Relaxed structures from a DFT study of TiF2 adsorbed on Al-terminated γ-TiAl(110)

They can include metastable forms and reference structures, such as a clean host or a free molecule. Learned potentials proposed many of the starting structures, and made any amorphous part.

A slab (Al48F2Ti37, net moment 0.3 μB), relaxed in rev-vdW-DF2 with the first 48 atoms held:
87
Lattice="12.1905 0 0 -4.0635 11.2331 0 0 0 25" pbc="T T F"
Al 0 1.404 6
Al 4.064 1.404 6
Al 8.127 1.404 6
Al 0 4.212 6
Al 4.064 4.212 6
Al 8.127 4.212 6
Al 0 7.021 6
Al 4.064 7.021 6
Al 8.127 7.021 6
Al 0 9.829 6
Al 4.064 9.829 6
Al 8.127 9.829 6
Ti 2.032 0 7.404
Ti 6.095 0 7.404
Ti 10.159 0 7.404
Ti 2.032 2.808 7.404
Ti 6.095 2.808 7.404
Ti 10.159 2.808 7.404
Ti -2.032 5.617 7.404
Ti 2.032 5.617 7.404
Ti 6.095 5.617 7.404
Ti -2.032 8.425 7.404
Ti 2.032 8.425 7.404
Ti 6.095 8.425 7.404
Al 0 1.404 8.808
Al 4.064 1.404 8.808
Al 8.127 1.404 8.808
Al 0 4.212 8.808
Al 4.064 4.212 8.808
Al 8.127 4.212 8.808
Al 0 7.021 8.808
Al 4.064 7.021 8.808
Al 8.127 7.021 8.808
Al 0 9.829 8.808
Al 4.064 9.829 8.808
Al 8.127 9.829 8.808
Ti 2.032 0 10.212
Ti 6.095 0 10.212
Ti 10.159 0 10.212
Ti 2.032 2.808 10.212
Ti 6.095 2.808 10.212
Ti 10.159 2.808 10.212
Ti -2.032 5.617 10.212
Ti 2.032 5.617 10.212
Ti 6.095 5.617 10.212
Ti -2.032 8.425 10.212
Ti 2.032 8.425 10.212
Ti 6.095 8.425 10.212
Al 0.012 1.406 11.632
Al 4.06 1.395 11.63
Al 8.124 1.397 11.64
Al 0.003 4.219 11.64
Al 4.067 4.222 11.63
Al 8.115 4.211 11.632
Al -0.004 7.016 11.635
Al 4.068 7.023 11.636
Al 8.126 7.017 11.631
Al -0.004 9.826 11.636
Al 4.067 9.834 11.636
Al 8.128 9.832 11.631
Ti 2.076 2.808 13.039
Ti 6.051 2.808 13.039
Ti -2.033 8.413 13.035
Ti 2.032 8.425 13.048
Ti 6.096 8.437 13.035
Ti 2.009 0.009 13.065
Ti 6.086 -0.001 13.05
Ti 10.187 0.02 13.061
Ti 10.159 2.808 13.053
Ti 2.041 5.617 13.05
Ti 6.118 5.607 13.066
Ti 10.131 5.596 13.06
Al 4.054 1.395 14.374
Al 8.081 1.385 14.373
Al 0.047 4.232 14.373
Al 4.073 4.221 14.374
Al -0.002 7.017 14.359
Al 4.074 7.024 14.359
Al 8.121 7.035 14.354
Al -0.011 9.825 14.359
Al 4.066 9.832 14.359
Al 8.134 9.814 14.354
Al 0.086 1.394 14.481
Al 8.042 4.222 14.481
Ti 10.159 2.808 15.623
F 11.57 1.597 16.257
F 8.747 4.019 16.257

A slab (Al48F2Ti37, net moment 0.3 μB), relaxed in rev-vdW-DF2 with the first 48 atoms held:
87
Lattice="12.1905 0 0 -4.0635 11.2331 0 0 0 25" pbc="T T F"
Al 0 1.404 6
Al 4.064 1.404 6
Al 8.127 1.404 6
Al 0 4.212 6
Al 4.064 4.212 6
Al 8.127 4.212 6
Al 0 7.021 6
Al 4.064 7.021 6
Al 8.127 7.021 6
Al 0 9.829 6
Al 4.064 9.829 6
Al 8.127 9.829 6
Ti 2.032 0 7.404
Ti 6.095 0 7.404
Ti 10.159 0 7.404
Ti 2.032 2.808 7.404
Ti 6.095 2.808 7.404
Ti 10.159 2.808 7.404
Ti -2.032 5.617 7.404
Ti 2.032 5.617 7.404
Ti 6.095 5.617 7.404
Ti -2.032 8.425 7.404
Ti 2.032 8.425 7.404
Ti 6.095 8.425 7.404
Al 0 1.404 8.808
Al 4.064 1.404 8.808
Al 8.127 1.404 8.808
Al 0 4.212 8.808
Al 4.064 4.212 8.808
Al 8.127 4.212 8.808
Al 0 7.021 8.808
Al 4.064 7.021 8.808
Al 8.127 7.021 8.808
Al 0 9.829 8.808
Al 4.064 9.829 8.808
Al 8.127 9.829 8.808
Ti 2.032 0 10.212
Ti 6.095 0 10.212
Ti 10.159 0 10.212
Ti 2.032 2.808 10.212
Ti 6.095 2.808 10.212
Ti 10.159 2.808 10.212
Ti -2.032 5.617 10.212
Ti 2.032 5.617 10.212
Ti 6.095 5.617 10.212
Ti -2.032 8.425 10.212
Ti 2.032 8.425 10.212
Ti 6.095 8.425 10.212
Al -0.002 1.41 11.629
Al 4.061 1.411 11.639
Al 8.137 1.399 11.634
Al -0.003 4.209 11.634
Al 4.067 4.209 11.636
Al 8.126 4.207 11.631
Al 0.001 7.021 11.631
Al 4.059 7.022 11.636
Al 8.13 7.02 11.634
Al -0.01 9.828 11.631
Al 4.065 9.821 11.642
Al 8.131 9.818 11.63
Ti 2.025 2.807 13.049
Ti 2.026 5.616 13.042
Ti 6.101 5.611 13.041
Ti 10.158 5.612 13.032
Ti -2.072 11.228 13.037
Ti 6.144 11.229 13.04
Ti 6.124 2.786 13.062
Ti 10.133 2.792 13.066
Ti -2.004 8.43 13.065
Ti 2.002 8.44 13.062
Ti 6.1 8.422 13.051
Ti 2.024 11.23 13.054
Al -0.006 1.407 14.374
Al 4.016 1.423 14.374
Al -0.008 4.204 14.355
Al 4.061 4.209 14.358
Al 8.134 4.227 14.356
Al -0.007 6.995 14.357
Al 4.065 7.018 14.359
Al 8.136 7.021 14.354
Al 4.109 9.806 14.373
Al 8.138 9.816 14.373
Al 8.211 1.405 14.479
Al -0.087 9.814 14.484
Ti 2.031 11.228 15.622
F 7.504 1.21 16.252
F 0.621 10.016 16.257

A slab (Al48F2Ti37, net moment 0.4 μB), relaxed in rev-vdW-DF2 with the first 48 atoms held:
87
Lattice="12.1905 0 0 -4.0635 11.2331 0 0 0 25" pbc="T T F"
Al 0 1.404 6
Al 4.064 1.404 6
Al 8.127 1.404 6
Al 0 4.212 6
Al 4.064 4.212 6
Al 8.127 4.212 6
Al 0 7.021 6
Al 4.064 7.021 6
Al 8.127 7.021 6
Al 0 9.829 6
Al 4.064 9.829 6
Al 8.127 9.829 6
Ti 2.032 0 7.404
Ti 6.095 0 7.404
Ti 10.159 0 7.404
Ti 2.032 2.808 7.404
Ti 6.095 2.808 7.404
Ti 10.159 2.808 7.404
Ti -2.032 5.617 7.404
Ti 2.032 5.617 7.404
Ti 6.095 5.617 7.404
Ti -2.032 8.425 7.404
Ti 2.032 8.425 7.404
Ti 6.095 8.425 7.404
Al 0 1.404 8.808
Al 4.064 1.404 8.808
Al 8.127 1.404 8.808
Al 0 4.212 8.808
Al 4.064 4.212 8.808
Al 8.127 4.212 8.808
Al 0 7.021 8.808
Al 4.064 7.021 8.808
Al 8.127 7.021 8.808
Al 0 9.829 8.808
Al 4.064 9.829 8.808
Al 8.127 9.829 8.808
Ti 2.032 0 10.212
Ti 6.095 0 10.212
Ti 10.159 0 10.212
Ti 2.032 2.808 10.212
Ti 6.095 2.808 10.212
Ti 10.159 2.808 10.212
Ti -2.032 5.617 10.212
Ti 2.032 5.617 10.212
Ti 6.095 5.617 10.212
Ti -2.032 8.425 10.212
Ti 2.032 8.425 10.212
Ti 6.095 8.425 10.212
Al -0.002 1.397 11.614
Al 4.06 1.402 11.637
Al 8.132 1.399 11.635
Al 0.001 4.229 11.622
Al 4.05 4.217 11.64
Al 8.14 4.218 11.639
Al 0.004 7.03 11.63
Al 4.065 7.016 11.639
Al 8.122 7.009 11.639
Al 0.007 9.841 11.633
Al 4.06 9.833 11.635
Al 8.124 9.816 11.626
Ti 1.973 2.815 13.022
Ti 10.212 2.816 13.019
Ti -2.021 8.429 13.033
Ti 6.091 8.4 13.045
Ti 2.026 8.452 13.039
Ti -2.061 11.232 13.027
Ti 6.12 11.223 13.026
Ti 6.1 0.042 13.1
Ti 6.101 2.833 13.077
Ti -2.026 5.62 13.055
Ti 2.03 5.623 13.055
Ti 6.09 5.572 13.111
Al 3.99 1.392 14.344
Al 8.206 1.388 14.346
Al -0.005 1.398 14.358
Al 0.001 4.226 14.379
Al 0.004 7.034 14.362
Al 4.046 7.033 14.36
Al 8.139 7.026 14.356
Al -0.018 9.838 14.358
Al 4.083 9.829 14.357
Al 8.127 9.816 14.353
Al 3.898 4.234 14.494
Al 8.29 4.235 14.494
Ti 6.095 3.025 15.597
F 4.454 3.924 16.276
F 7.737 3.922 16.277
